Relaxed structures from a DFT study of these cases:
- an O dangling bond (backed by two Hf) with added H near the interface of amorphous HfO2 on monolayer WSe2
- an O dangling bond (backed by two Hf) near the interface of amorphous HfO2 on monolayer WSe2

They can include metastable forms and reference structures, such as a clean host or a free molecule. Learned potentials proposed many of the starting structures, and made any amorphous part.

A periodic cell (H8Hf50O104Se32W16), relaxed in r2SCAN+rVV10:
210
Lattice="13.1978 0 0 0 11.4296 0 0 0 20.1295" pbc="T T T"
Se 8.65 6.405 1.542
Se 2.022 0.651 1.638
Se 5.32 0.686 1.623
Se 8.663 0.663 1.562
Se 11.959 0.665 1.603
Se 0.39 3.512 1.595
Se 3.641 3.48 1.645
Se 6.976 3.516 1.552
Se 10.327 3.511 1.56
Se 2.029 6.383 1.593
Se 5.293 6.392 1.581
Se 11.962 6.377 1.577
Se 0.393 9.239 1.603
Se 3.653 9.284 1.629
Se 7.01 9.271 1.576
Se 10.316 9.252 1.578
W 8.658 2.577 3.211
W 6.995 5.436 3.196
W 10.299 5.425 3.213
W 5.335 8.319 3.224
W 8.654 8.303 3.227
W 7.013 11.166 3.247
W 2.006 2.55 3.301
W 5.343 2.593 3.273
W 11.937 2.569 3.266
W 0.38 5.423 3.257
W 3.656 5.419 3.256
W 2.034 8.286 3.278
W 11.941 8.276 3.254
W 0.383 11.131 3.298
W 10.3 11.15 3.255
W 3.682 11.155 3.309
Se 5.341 6.392 4.843
Se 8.656 0.693 4.91
Se 11.926 0.671 4.947
Se 0.36 3.537 4.947
Se 3.664 3.524 4.935
Se 10.274 3.54 4.9
Se 7.036 3.554 4.87
Se 2.013 6.375 4.921
Se 8.64 6.38 4.86
Se 11.919 6.371 4.92
Se 3.703 9.227 4.944
Se 6.999 9.247 4.896
Se 10.29 9.238 4.92
Se 2.024 0.652 4.981
Se 5.381 0.697 4.951
Se 0.378 9.216 4.95
H 5.805 6.675 7.052
H 2.796 5.675 7.22
O 5.45 3.435 7.258
H 8.491 7.018 7.319
H 0.369 0.362 7.542
O 3.531 6.088 7.694
O 0.13 10.863 7.71
O 0.946 2.085 7.76
O 10.985 2.499 7.815
O 6.128 6.311 7.891
O 8.401 7.713 7.987
Hf 5.961 1.722 8.084
O 2.824 9.386 8.183
O 4.022 0.962 8.266
O 7.969 1.352 8.441
O 13.108 5.046 8.478
O 1.048 7.674 8.541
Hf 12.693 3.17 8.614
Hf 4.996 4.705 8.723
O 11.943 8.641 8.905
O 6.029 11.136 8.93
O 10.685 6.392 9.017
Hf 2.397 1.892 9.076
O 3.168 3.801 9.126
Hf 2.997 7.523 9.117
Hf 0.655 9.654 9.111
Hf 9.925 2.016 9.343
Hf 10.013 8.259 9.3
O 5.01 8.524 9.331
Hf 4.074 10.481 9.277
Hf 6.836 7.474 9.476
O 8.773 3.742 9.591
Hf 12.742 6.694 9.554
O 5.808 2.896 9.697
O 9.871 11.204 9.703
O 8.111 9.191 9.84
O 2.096 11.401 9.797
Hf 7.809 11.221 9.868
O 0.841 2.916 10.227
O 6.498 5.467 10.181
O 4.086 6.042 10.208
O 11.748 1.334 10.271
O 11.304 3.642 10.316
Hf 9.925 5.183 10.582
O 1.643 6.242 10.597
O 2.257 9.041 10.616
O 8.796 7.026 10.715
O 13.052 10.574 10.928
Hf 7.298 3.325 11.012
Hf 2.36 4.359 10.996
O 8.382 1.447 11.076
O 3.183 2.118 11.109
O 13.128 8.024 11.189
O 10.492 8.973 11.211
O 4.282 10.761 11.343
Hf 11.156 11.103 11.339
O 11.573 6.07 11.386
O 6.393 7.836 11.574
O 7.065 10.493 11.676
Hf 12.635 2.639 11.803
Hf 1.696 10.99 11.831
Hf 5.229 6.064 11.892
O 8.849 4.345 12.101
Hf 1.727 7.735 12.13
Hf 8.446 8.741 12.062
O 6.284 1.9 12.28
Hf 4.382 1.28 12.411
O 0.873 4.229 12.376
O 3.746 4.691 12.388
O 3.827 7.8 12.431
O 6.322 4.431 12.521
Hf 5.27 9.36 12.594
O 0.759 1.241 12.653
O 11.26 1.23 12.742
Hf 11.698 7.656 12.651
O 9.374 10.664 12.868
Hf 7.636 0.515 13.113
O 1.368 9.487 13.171
O 11.772 3.708 13.328
O 2.945 0.159 13.352
O 9.735 8.051 13.5
O 0.447 7.072 13.591
O 5.598 11.289 13.608
O 7.139 8.935 13.695
O 11.915 9.514 13.678
O 8.558 2.246 13.779
Hf 7.858 4.223 13.92
O 3.689 2.468 13.974
Hf 0.019 5.042 14.121
O 7.976 6.225 14.087
O 11.434 6.195 14.139
O 5.224 6.305 14.062
Hf 10.53 2.398 14.248
Hf 4.296 4.345 14.419
Hf 1.874 1.531 14.46
O 2.691 5.575 14.629
O 4.785 8.985 14.623
O 0.681 3.126 14.831
Hf 10.233 10.038 14.783
O 6.255 3.872 15.066
O 9.61 4.259 15.127
Hf 9.747 6.499 15.148
Hf 6.631 7.535 15.076
Hf 0.339 9.397 15.074
O 7.706 11.336 15.094
O 10.214 0.658 15.301
Hf 3.494 7.259 15.303
O 1.23 11.234 15.45
Hf 5.621 10.73 15.548
O 2.051 8.559 15.805
O 10.187 8.35 15.932
O 11.937 10.328 16.025
O 11.511 2.599 16.096
O 13.136 5.199 16.143
O 7.965 6.889 16.426
O 5.205 7.091 16.422
O 2.282 2.083 16.468
O 4.239 3.947 16.502
O 6.074 1.13 16.616
O 6.668 9.351 16.588
O 12.878 8.03 16.835
O 4.01 11.071 16.805
Hf 8.315 0.774 16.912
O 8.145 2.853 16.853
Hf 0.254 3.237 16.891
Hf 11.411 0.588 17.14
Hf 6.218 3.406 17.064
O 10.183 5.832 17.087
O 2.965 6.557 17.152
O 9.619 10.6 17.15
Hf 10.103 3.72 17.258
Hf 1.952 0.157 17.41
O 0.094 1.209 17.611
Hf 10.817 8.918 17.79
Hf 12.37 6.135 17.904
Hf 1.687 8.009 17.875
O 9.973 1.685 17.993
O 6.518 5.152 18.011
Hf 3.213 3.135 18.066
O 11.91 4.102 18.164
O 1.462 3.862 18.317
Hf 8.213 6.438 18.301
Hf 4.756 6.527 18.261
O 1.388 9.964 18.323
Hf 5.099 0.509 18.402
O 7.324 0.063 18.522
Hf 7.1 9.441 18.535
O 8.879 8.394 18.596
O 5.28 2.566 18.664
O 11.748 10.556 18.708
O 3.129 1.158 18.775
O 9.033 4.571 18.933
O 0.743 6.681 18.923
O 11.229 7.393 18.923
O 6.484 7.507 18.91
O 3.611 8.128 18.947
H 12.692 10.435 18.925
O 4 4.835 19.18
H 4.118 8.963 19.158
O 5.278 10.107 19.167
H 8.497 3.989 19.487
H 4.739 4.402 19.637
